Relaxed crystal structures

TbCrGeO5 (Pbam), relaxed in r2SCAN+U:
{"group": "Pbam", "cell": {"a": 7.372, "b": 8.441, "c": 5.693}, "sites": [["Tb", "4g", 0.1434, 0.326, 0], ["Cr", "4e", 0, 0, 0.2524], ["Ge", "4h", 0.1136, 0.644, 0.5], ["O", "4f", 0, 0.5, 0.2876], ["O", "4g", 0.1689, 0.055, 0], ["O", "4h", 0.1626, 0.0764, 0.5], ["O", "8i", 0.1051, 0.7828, 0.2525]]}

DyCrTeO6 (P-31c), relaxed in r2SCAN+U:
{"group": "P-31c", "cell": {"a": 5.119, "c": 9.716}, "sites": [["Dy", "2b", 0, 0, 0], ["Cr", "2c", "1/3", "2/3", 0.25], ["Te", "2d", "2/3", "1/3", 0.25], ["O", "12i", 0.009, 0.3653, 0.6401]]}

CrSnAsO6 (P-31c), relaxed in r2SCAN+U:
{"group": "P-31c", "cell": {"a": 4.917, "c": 8.782}, "sites": [["Sn", "2b", 0, 0, 0], ["Cr", "2c", "1/3", "2/3", 0.25], ["As", "2d", "2/3", "1/3", 0.25], ["O", "12i", 0.0196, 0.3612, 0.6336]]}

In3CrO6 (Ia-3), relaxed in r2SCAN+U:
{"group": "Ia-3", "cell": {"a": 9.943}, "sites": [["Cr", "8b", 0.25, 0.25, 0.25], ["In", "24d", 0.4644, 0, 0.25], ["O", "48e", 0.3833, 0.1622, 0.3788]]}
